Relaxed structures: I222 Ag2BaSnS4(001) on C2/c BiVO4(11-1)

2 cells of Ag2BaSnS4(001) on 3 of BiVO4(11-1), with [100] along [112]; the film is strained by +3.3% and −4.1% in the plane and +0.9% along its normal. The learned potential PET-MAD placed the film on the substrate, for up to three pairs of terminations. DFT then relaxed up to 6 Å on each side of the interface, with the rest of the substrate held and the rest of the film rigid, and the same atoms of each slab alone.

The interface (24 Ag, 12 Ba, 24 Bi, 96 O, 48 S, 12 Sn and 24 V atoms), relaxed in r2SCAN+rVV10:
240
Lattice="-2.5597 6.3216 0 -12.7934 -6.3216 0 0 0 56" pbc="T T F"
O -11.943 -1.869 6.637
O -6.826 -1.869 6.637
O -4.268 4.453 6.637
Bi -10.269 0.012 6.858
Bi -5.151 0.012 6.858
Bi -0.034 0.012 6.858
O -13.422 -4.153 7.04
O -10.864 2.168 7.04
O -5.747 2.168 7.04
O -10.961 -5.207 7.495
O -8.403 1.114 7.495
O -3.285 1.114 7.495
V -12.902 -2.681 7.706
V -7.784 -2.681 7.706
V -5.226 3.641 7.706
O -14.329 -1.641 7.993
O -9.211 -1.641 7.993
O -4.093 -1.641 7.993
O -11.356 -0.081 8.708
O -6.238 -0.081 8.708
O -1.121 -0.081 8.708
V -12.767 0.969 8.995
V -7.649 0.969 8.995
V -2.532 0.969 8.995
O -12.089 -2.909 9.25
O -6.971 -2.909 9.25
O -4.413 3.413 9.25
O -9.539 -3.954 9.764
O -6.981 2.368 9.764
O -1.863 2.368 9.764
O -13.952 0.374 10.026
O -8.834 0.374 10.026
O -3.716 0.374 10.026
Bi -10.274 -1.753 10.097
Bi -5.156 -1.753 10.097
Bi -2.598 4.568 10.097
Bi -12.812 -4.308 11.329
Bi -10.254 2.014 11.329
Bi -5.136 2.014 11.329
O -11.545 -0.1 11.467
O -6.428 -0.1 11.467
O -1.31 -0.1 11.467
O -13.514 -2.045 11.68
O -8.396 -2.045 11.68
O -5.838 4.277 11.68
O -10.955 -2.995 12.1
O -8.397 3.327 12.1
O -3.279 3.327 12.1
V -12.791 -0.69 12.478
V -7.673 -0.69 12.478
V -2.555 -0.691 12.478
O -14.061 0.441 12.758
O -8.944 0.441 12.758
O -3.826 0.441 12.758
O -11.52 1.874 13.359
O -6.403 1.874 13.359
O -1.285 1.874 13.359
V -10.232 -3.316 13.639
V -7.674 3.005 13.639
V -2.556 3.005 13.639
O -12.067 -1.012 14.017
O -6.95 -1.012 14.017
O -4.392 5.309 14.017
O -9.509 -1.962 14.437
O -4.391 -1.962 14.437
O -1.833 4.359 14.437
O -11.503 -3.871 14.663
O -8.945 2.45 14.663
O -3.827 2.45 14.663
Bi -12.791 -5.975 14.813
Bi -10.232 0.347 14.813
Bi -5.115 0.347 14.813
Bi -12.791 -2.288 15.978
Bi -7.674 -2.288 15.978
Bi -5.116 4.034 15.978
O -8.962 -4.391 16.128
O -6.404 1.93 16.128
O -1.286 1.93 16.128
O -13.515 0.021 16.355
O -8.398 0.021 16.355
O -3.28 0.021 16.355
O -10.956 -0.929 16.774
O -5.839 -0.929 16.774
O -3.281 5.393 16.774
V -10.232 -4.946 17.153
V -7.674 1.375 17.153
V -2.557 1.375 17.153
O -11.503 -3.815 17.432
O -8.945 2.506 17.432
O -3.828 2.506 17.432
O -14.08 -2.382 18.034
O -8.962 -2.382 18.034
O -6.404 3.94 18.034
V -10.233 -1.251 18.313
V -5.116 -1.251 18.313
V -2.558 5.071 18.313
O -12.069 1.054 18.691
O -6.951 1.054 18.691
O -1.834 1.054 18.691
O -14.667 0.124 19.064
O -9.538 0.122 19.06
O -4.437 0.113 19.106
O -6.348 -1.851 19.335
O -3.842 4.5 19.318
O -11.496 -1.813 19.351
Bi -5.104 2.475 19.423
Bi -12.782 -3.905 19.461
Bi -10.186 2.4 19.462
Bi -12.764 -0.177 20.641
O -14.148 -2.304 20.708
O -9.036 -2.28 20.738
Bi -7.595 -0.184 20.739
Bi -2.551 -0.146 20.706
O -6.455 3.989 20.822
O -10.938 -4.267 20.994
O -8.348 2.02 21.029
O -3.314 2.047 21.016
O -10.939 0.927 21.498
O -0.738 1.055 21.52
V -10.285 -2.85 21.731
V -2.571 3.442 21.738
O -5.9 0.914 21.842
V -7.667 3.396 21.853
O -3.898 4.544 22.035
O -11.707 -1.815 22.057
O -6.487 -1.836 22.122
O -13.922 -0.274 22.817
O -8.719 -0.325 22.788
O -3.631 -0.362 22.88
V -10.155 0.717 23.044
V -12.757 -5.498 23.083
O -9.563 -3.07 23.222
O -1.844 3.232 23.242
V -5.073 0.596 23.328
O -6.933 3.215 23.356
O -9.643 2.214 23.625
O -12.205 -4.074 23.79
Bi -7.703 -1.995 23.941
Bi -12.805 -1.827 23.907
Bi -5.032 4.384 23.949
O -4.486 2.007 24.046
O -11.16 -0.056 24.131
O -1.038 0.117 24.152
O -5.972 -0.244 24.505
Ag -2.612 1.613 25.595
S -9.759 -3.805 26.241
S -2.174 3.96 26.239
S -8.667 0.846 26.296
S -3.232 -0.677 26.423
Ag -9.392 -1.439 26.514
Ba -5.987 0.079 27.537
Sn -10.515 1.659 27.558
Sn -3.938 4.729 27.651
Ba -12.417 -3.364 27.793
S -11.269 -0.287 28.841
S -4.792 2.872 28.935
S -7.146 -2.847 28.959
S -0.688 0.236 29.07
Ag -2.812 1.467 29.226
Ag -9.177 -1.498 29.405
Ag -7.276 3.157 30.114
Ag -13.562 -0.02 30.168
S -10.546 -3.838 30.334
S -14.149 -2.491 30.327
S -4.194 -0.713 30.286
S -7.74 0.696 30.302
Sn -12.357 -3.176 31.732
Sn -5.961 -0.015 31.732
Ba -10.438 1.564 31.721
Ba -4.042 4.725 31.721
S -13.113 -5.033 33.071
S -6.716 -1.872 33.071
S -11.598 -1.32 33.07
S -5.201 1.841 33.07
Ag -13.635 -0.015 33.243
Ag -7.238 3.146 33.243
Ag -9.161 -1.597 34.271
Ag -2.764 1.563 34.271
S -9.656 -4.054 34.38
S -3.259 -0.893 34.38
S -8.662 0.858 34.381
S -2.265 4.019 34.381
Ba -12.357 -3.177 35.803
Ba -5.96 -0.016 35.803
Sn -10.439 1.565 35.814
Sn -4.042 4.726 35.814
S -7.12 -2.901 37.152
S -11.195 -0.292 37.153
S -0.723 0.26 37.152
S -4.798 2.869 37.153
Ag -9.156 -1.596 37.325
Ag -2.76 1.565 37.325
Ag -13.639 -0.017 38.353
Ag -7.242 3.144 38.353
S -10.58 -3.883 38.463
S -14.134 -2.473 38.462
S -4.184 -0.723 38.463
S -7.737 0.687 38.462
Sn -12.357 -3.176 39.896
Sn -5.961 -0.015 39.896
Ba -10.438 1.564 39.885
Ba -4.042 4.725 39.885
S -13.113 -5.033 41.235
S -6.716 -1.872 41.235
S -11.598 -1.32 41.234
S -5.201 1.841 41.234
Ag -13.635 -0.015 41.407
Ag -7.238 3.146 41.407
Ag -9.161 -1.597 42.434
Ag -2.764 1.563 42.434
S -9.656 -4.054 42.544
S -3.259 -0.893 42.544
S -8.662 0.858 42.545
S -2.265 4.019 42.545
Ba -12.357 -3.177 43.966
Ba -5.96 -0.016 43.966
Sn -10.439 1.565 43.978
Sn -4.042 4.726 43.978
S -7.113 -2.902 45.303
S -11.205 -0.293 45.298
S -0.717 0.259 45.303
S -4.808 2.868 45.298
Ag -9.155 -1.591 45.502
Ag -2.758 1.569 45.502
Ag -13.637 -0.015 46.418
Ag -7.24 3.146 46.418
S -10.598 -3.84 46.655
S -14.132 -2.51 46.651
S -4.201 -0.679 46.655
S -7.735 0.651 46.651
Ba -10.449 1.561 47.926
Ba -4.052 4.722 47.926
Sn -12.364 -3.174 48.169
Sn -5.968 -0.013 48.169
S -13.117 -5.111 49.389
S -6.72 -1.95 49.389
S -11.615 -1.228 49.381
Ag -13.646 -0.01 49.357
S -5.218 1.932 49.381
Ag -7.249 3.151 49.357

The strained slab of I222 Ag2BaSnS4(001) alone (24 Ag, 12 Ba, 48 S and 12 Sn atoms), relaxed in r2SCAN+rVV10:
96
Lattice="-2.5597 6.3216 0 -12.7934 -6.3216 0 0 0 38.4" pbc="T T F"
S -9.69 -3.911 7.601
S -3.294 -0.752 7.603
S -8.604 0.719 7.607
S -2.208 3.878 7.606
Ag -9.152 -1.595 7.698
Ag -2.757 1.563 7.699
Sn -10.43 1.565 8.911
Sn -4.033 4.725 8.913
Ba -12.349 -3.183 9.191
Ba -5.952 -0.02 9.19
S -7.092 -2.929 10.337
S -11.205 -0.264 10.335
S -0.695 0.232 10.337
S -4.807 2.897 10.339
Ag -9.146 -1.592 10.697
Ag -2.753 1.563 10.698
Ag -13.632 -0.014 11.519
Ag -7.237 3.146 11.513
S -10.549 -3.862 11.733
S -14.146 -2.493 11.733
S -4.152 -0.701 11.733
S -7.749 0.667 11.733
Sn -12.347 -3.176 13.142
Sn -5.951 -0.015 13.142
Ba -10.428 1.565 13.131
Ba -4.032 4.726 13.131
S -13.103 -5.032 14.481
S -6.706 -1.872 14.481
S -11.588 -1.32 14.48
S -5.191 1.841 14.48
Ag -13.625 -0.015 14.653
Ag -7.228 3.146 14.653
Ag -9.15 -1.597 15.681
Ag -2.754 1.564 15.681
S -9.646 -4.053 15.79
S -3.249 -0.892 15.79
S -8.652 0.858 15.791
S -2.255 4.019 15.791
Ba -12.347 -3.176 17.213
Ba -5.95 -0.016 17.213
Sn -10.429 1.565 17.224
Sn -4.032 4.726 17.224
S -7.11 -2.9 18.562
S -11.185 -0.291 18.563
S -0.713 0.261 18.562
S -4.788 2.87 18.563
Ag -9.146 -1.595 18.735
Ag -2.75 1.566 18.735
Ag -13.629 -0.017 19.763
Ag -7.232 3.144 19.763
S -10.57 -3.883 19.873
S -14.124 -2.473 19.872
S -4.174 -0.722 19.873
S -7.727 0.688 19.872
Sn -12.347 -3.176 21.306
Sn -5.951 -0.015 21.306
Ba -10.428 1.565 21.294
Ba -4.032 4.726 21.294
S -13.103 -5.032 22.645
S -6.706 -1.872 22.645
S -11.588 -1.32 22.644
S -5.191 1.841 22.644
Ag -13.625 -0.015 22.817
Ag -7.228 3.146 22.817
Ag -9.15 -1.597 23.845
Ag -2.754 1.564 23.845
S -9.646 -4.053 23.954
S -3.249 -0.892 23.954
S -8.652 0.858 23.955
S -2.255 4.019 23.955
Ba -12.347 -3.176 25.377
Ba -5.95 -0.016 25.377
Sn -10.429 1.565 25.388
Sn -4.032 4.726 25.388
S -7.103 -2.901 26.713
S -11.195 -0.293 26.708
S -0.707 0.259 26.713
S -4.798 2.868 26.708
Ag -9.145 -1.591 26.912
Ag -2.748 1.57 26.912
Ag -13.627 -0.015 27.828
Ag -7.23 3.146 27.828
S -10.588 -3.84 28.065
S -14.122 -2.509 28.061
S -4.191 -0.679 28.065
S -7.725 0.652 28.061
Ba -10.439 1.562 29.336
Ba -4.042 4.722 29.336
Sn -12.354 -3.173 29.579
Sn -5.958 -0.012 29.579
S -13.107 -5.11 30.799
S -6.71 -1.95 30.799
S -11.605 -1.228 30.791
Ag -13.636 -0.009 30.767
S -5.208 1.933 30.791
Ag -7.239 3.151 30.767
